Relaxed structures from a DFT study of H2O adsorbed on Ge(110), with one H on each top Ge atom

They can include metastable forms and reference structures, such as a clean host or a free molecule. Learned potentials proposed many of the starting structures, and made any amorphous part.

A slab (Ge60H26O), relaxed in r2SCAN+rVV10 with the first 24 atoms held:
87
Lattice="11.9997 0 0 0 11.3135 0 0 0 27" pbc="T T F"
H 2 0.518 5
H 6 0.518 5
H 10 0.518 5
H 0 3.724 5
H 4 3.724 5
H 8 3.724 5
H 2 6.175 5
H 6 6.175 5
H 10 6.175 5
H 0 9.381 5
H 4 9.381 5
H 8 9.381 5
Ge 2 1.414 6.253
Ge 6 1.414 6.253
Ge 10 1.414 6.253
Ge 0 2.828 6.253
Ge 4 2.828 6.253
Ge 8 2.828 6.253
Ge 2 7.071 6.253
Ge 6 7.071 6.253
Ge 10 7.071 6.253
Ge 0 8.485 6.253
Ge 4 8.485 6.253
Ge 8 8.485 6.253
Ge 6 -0.001 8.234
Ge 0 4.244 8.233
Ge 4 4.244 8.231
Ge 8 4.244 8.231
Ge 2.001 5.657 8.233
Ge 6 5.656 8.233
Ge 10 5.657 8.233
Ge 0 9.9 8.232
Ge 4 9.9 8.233
Ge 7.999 9.9 8.233
Ge 2 11.312 8.232
Ge 10 11.312 8.232
Ge 2.001 1.411 10.225
Ge 6 1.412 10.228
Ge 10 1.412 10.224
Ge 0.001 2.828 10.224
Ge 4 2.827 10.22
Ge 7.999 2.826 10.22
Ge 2.002 7.071 10.226
Ge 6 7.07 10.225
Ge 9.999 7.072 10.226
Ge 0.001 8.485 10.224
Ge 4.002 8.489 10.228
Ge 7.997 8.489 10.228
Ge 6 0.021 12.238
Ge 0.001 4.242 12.217
Ge 3.998 4.234 12.215
Ge 8.002 4.24 12.211
Ge 5.998 5.649 12.214
Ge 2.002 5.654 12.217
Ge 10 5.655 12.216
Ge 0.002 9.898 12.217
Ge 4.007 9.905 12.222
Ge 7.992 9.905 12.221
Ge 2.001 11.312 12.219
Ge 10 11.309 12.216
Ge 2 1.427 14.191
Ge 5.998 1.443 14.228
Ge 10.004 1.427 14.185
Ge 0.002 2.812 14.189
Ge 3.993 2.818 14.197
Ge 8.007 2.814 14.184
Ge 2.001 7.083 14.189
Ge 5.999 7.083 14.183
Ge 10 7.085 14.188
Ge 0.001 8.468 14.189
Ge 3.999 8.469 14.191
Ge 8 8.468 14.19
H 1.997 0.531 15.444
H 9.999 0.534 15.441
H 3.944 3.747 15.423
H 8.053 3.74 15.418
H 11.998 3.708 15.443
H 2.001 6.189 15.444
H 6.001 6.184 15.441
H 10 6.19 15.443
H 0 9.363 15.443
H 4.005 9.359 15.449
H 7.996 9.358 15.448
H 6.005 0.523 15.457
H 5.859 3.914 16.897
O 5.912 3.031 17.276
H 6.815 2.969 17.601

A slab (Ge60H26O), relaxed in r2SCAN+rVV10 with the first 24 atoms held:
87
Lattice="11.9997 0 0 0 11.3135 0 0 0 27" pbc="T T F"
H 2 0.518 5
H 6 0.518 5
H 10 0.518 5
H 0 3.724 5
H 4 3.724 5
H 8 3.724 5
H 2 6.175 5
H 6 6.175 5
H 10 6.175 5
H 0 9.381 5
H 4 9.381 5
H 8 9.381 5
Ge 2 1.414 6.253
Ge 6 1.414 6.253
Ge 10 1.414 6.253
Ge 0 2.828 6.253
Ge 4 2.828 6.253
Ge 8 2.828 6.253
Ge 2 7.071 6.253
Ge 6 7.071 6.253
Ge 10 7.071 6.253
Ge 0 8.485 6.253
Ge 4 8.485 6.253
Ge 8 8.485 6.253
Ge 2.001 0 8.233
Ge 6 -0.001 8.232
Ge 9.999 0 8.233
Ge 0 4.243 8.232
Ge 4.001 4.243 8.233
Ge 7.999 4.243 8.233
Ge 2 5.655 8.232
Ge 6 5.656 8.234
Ge 10 5.655 8.232
Ge 0 9.9 8.234
Ge 4 9.9 8.231
Ge 8 9.9 8.231
Ge 2.002 1.415 10.226
Ge 6 1.413 10.225
Ge 9.999 1.416 10.225
Ge 0.001 2.828 10.223
Ge 4.003 2.832 10.228
Ge 7.997 2.832 10.228
Ge 2.001 7.067 10.225
Ge 6 7.068 10.229
Ge 10 7.068 10.224
Ge 0.001 8.483 10.225
Ge 4 8.483 10.22
Ge 8 8.483 10.219
Ge 0.002 4.24 12.216
Ge 4.008 4.248 12.224
Ge 7.992 4.248 12.223
Ge 2.001 5.654 12.219
Ge 6 5.677 12.241
Ge 10 5.651 12.216
Ge 0.001 9.898 12.217
Ge 3.998 9.892 12.213
Ge 8.002 9.896 12.209
Ge 2.002 11.311 12.216
Ge 5.998 11.305 12.213
Ge 10 11.311 12.216
Ge 2 1.425 14.189
Ge 6 1.425 14.183
Ge 10.001 1.427 14.188
Ge 0.001 2.811 14.188
Ge 3.999 2.81 14.193
Ge 8.001 2.81 14.191
Ge 1.999 7.082 14.19
Ge 5.997 7.105 14.229
Ge 10.004 7.082 14.185
Ge 0.002 8.468 14.188
Ge 3.989 8.477 14.194
Ge 8.01 8.472 14.182
H 2 0.53 15.444
H 6.002 0.523 15.441
H 10.002 0.532 15.443
H 0 3.706 15.442
H 7.995 3.699 15.45
H 1.998 6.187 15.443
H 9.999 6.189 15.441
H 3.936 9.405 15.421
H 8.059 9.398 15.414
H 11.998 9.362 15.443
H 4.005 3.699 15.451
H 6.005 6.191 15.464
H 5.879 9.668 16.78
O 5.904 8.812 17.219
H 6.786 8.769 17.6

A slab (Ge60H26O), relaxed in r2SCAN+rVV10 with the first 24 atoms held:
87
Lattice="11.9997 0 0 0 11.3135 0 0 0 27" pbc="T T F"
H 2 0.518 5
H 6 0.518 5
H 10 0.518 5
H 0 3.724 5
H 4 3.724 5
H 8 3.724 5
H 2 6.175 5
H 6 6.175 5
H 10 6.175 5
H 0 9.381 5
H 4 9.381 5
H 8 9.381 5
Ge 2 1.414 6.253
Ge 6 1.414 6.253
Ge 10 1.414 6.253
Ge 0 2.828 6.253
Ge 4 2.828 6.253
Ge 8 2.828 6.253
Ge 2 7.071 6.253
Ge 6 7.071 6.253
Ge 10 7.071 6.253
Ge 0 8.485 6.253
Ge 4 8.485 6.253
Ge 8 8.485 6.253
Ge 0 4.244 8.232
Ge 4 4.244 8.232
Ge 8 4.243 8.234
Ge 2 5.656 8.232
Ge 6 5.656 8.233
Ge 9.999 5.656 8.233
Ge -0.001 9.899 8.233
Ge 4 9.899 8.233
Ge 8 9.9 8.233
Ge 2 11.312 8.233
Ge 6 11.312 8.231
Ge 10 11.312 8.232
Ge 1.999 1.415 10.224
Ge 6 1.416 10.22
Ge 9.999 1.416 10.22
Ge -0.001 2.831 10.225
Ge 4 2.831 10.224
Ge 8 2.831 10.227
Ge 1.999 7.071 10.224
Ge 6.002 7.067 10.228
Ge 9.998 7.067 10.228
Ge 4.001 8.483 10.226
Ge 8 8.486 10.226
Ge 11.998 8.485 10.226
Ge 1.999 0 12.217
Ge 5.998 0.003 12.211
Ge 10.001 0.008 12.215
Ge 4 4.247 12.217
Ge 8 4.222 12.238
Ge 11.998 4.244 12.22
Ge 1.998 5.658 12.217
Ge 6.007 5.65 12.221
Ge 9.992 5.65 12.222
Ge 4 9.901 12.216
Ge 8.001 9.907 12.214
Ge 11.997 9.902 12.216
Ge 1.998 1.43 14.189
Ge 5.993 1.428 14.186
Ge 10.006 1.425 14.197
Ge 0 2.815 14.192
Ge 3.996 2.815 14.186
Ge 8.001 2.8 14.228
Ge 1.999 7.088 14.189
Ge 6 7.088 14.19
Ge 10 7.087 14.191
Ge -0.001 8.473 14.189
Ge 4 8.471 14.188
Ge 8 8.473 14.183
H 2.002 0.534 15.443
H 5.949 0.503 15.42
H 10.052 0.496 15.424
H 0.003 3.711 15.445
H 3.999 3.708 15.442
H 2 6.193 15.443
H 6.004 6.198 15.448
H 9.995 6.197 15.449
H 4 9.366 15.443
H 7.999 9.372 15.441
H 11.999 9.367 15.444
H 7.995 3.721 15.457
H 8.157 0.358 16.912
O 8.084 1.239 17.291
H 7.185 1.275 17.631

A slab (Ge60H26O), relaxed in r2SCAN+rVV10 with the first 24 atoms held:
87
Lattice="11.9997 0 0 0 11.3135 0 0 0 27" pbc="T T F"
H 2 0.518 5
H 6 0.518 5
H 10 0.518 5
H 0 3.724 5
H 4 3.724 5
H 8 3.724 5
H 2 6.175 5
H 6 6.175 5
H 10 6.175 5
H 0 9.381 5
H 4 9.381 5
H 8 9.381 5
Ge 2 1.414 6.253
Ge 6 1.414 6.253
Ge 10 1.414 6.253
Ge 0 2.828 6.253
Ge 4 2.828 6.253
Ge 8 2.828 6.253
Ge 2 7.071 6.253
Ge 6 7.071 6.253
Ge 10 7.071 6.253
Ge 0 8.485 6.253
Ge 4 8.485 6.253
Ge 8 8.485 6.253
Ge 0 4.244 8.232
Ge 4 4.243 8.234
Ge 8 4.244 8.232
Ge 2.001 5.656 8.233
Ge 6 5.656 8.233
Ge 10 5.656 8.232
Ge 0.001 9.899 8.233
Ge 4 9.9 8.233
Ge 8 9.899 8.233
Ge 2 11.312 8.231
Ge 6 11.312 8.231
Ge 10 11.312 8.233
Ge 2 1.416 10.22
Ge 5.999 1.416 10.22
Ge 10 1.415 10.224
Ge 0 2.831 10.225
Ge 4 2.831 10.228
Ge 8 2.83 10.224
Ge 2.002 7.066 10.228
Ge 5.998 7.067 10.228
Ge 10 7.07 10.224
Ge 0.002 8.484 10.226
Ge 4 8.485 10.225
Ge 7.999 8.483 10.225
Ge 1.998 0.007 12.214
Ge 6.001 0.003 12.211
Ge 10 0 12.217
Ge 0.001 4.244 12.22
Ge 3.999 4.221 12.239
Ge 7.999 4.247 12.217
Ge 2.007 5.65 12.222
Ge 5.992 5.65 12.222
Ge 10.001 5.657 12.217
Ge 0.002 9.902 12.216
Ge 3.998 9.907 12.214
Ge 8 9.901 12.216
Ge 1.993 1.424 14.194
Ge 6.007 1.427 14.187
Ge 10.001 1.429 14.189
Ge -0.001 2.814 14.191
Ge 3.998 2.798 14.228
Ge 8.003 2.815 14.186
Ge 1.999 7.087 14.191
Ge 6 7.088 14.19
Ge 10 7.088 14.189
Ge 0 8.472 14.189
Ge 3.999 8.473 14.183
Ge 8 8.471 14.188
H 1.944 0.492 15.42
H 6.051 0.502 15.421
H 9.997 0.534 15.443
H 8 3.708 15.442
H 11.997 3.71 15.445
H 2.004 6.197 15.449
H 5.995 6.198 15.448
H 10 6.193 15.443
H 0 9.367 15.443
H 4 9.372 15.441
H 7.999 9.366 15.443
H 4.002 3.716 15.459
H 3.806 0.338 16.873
O 3.892 1.207 17.277
H 4.782 1.211 17.641
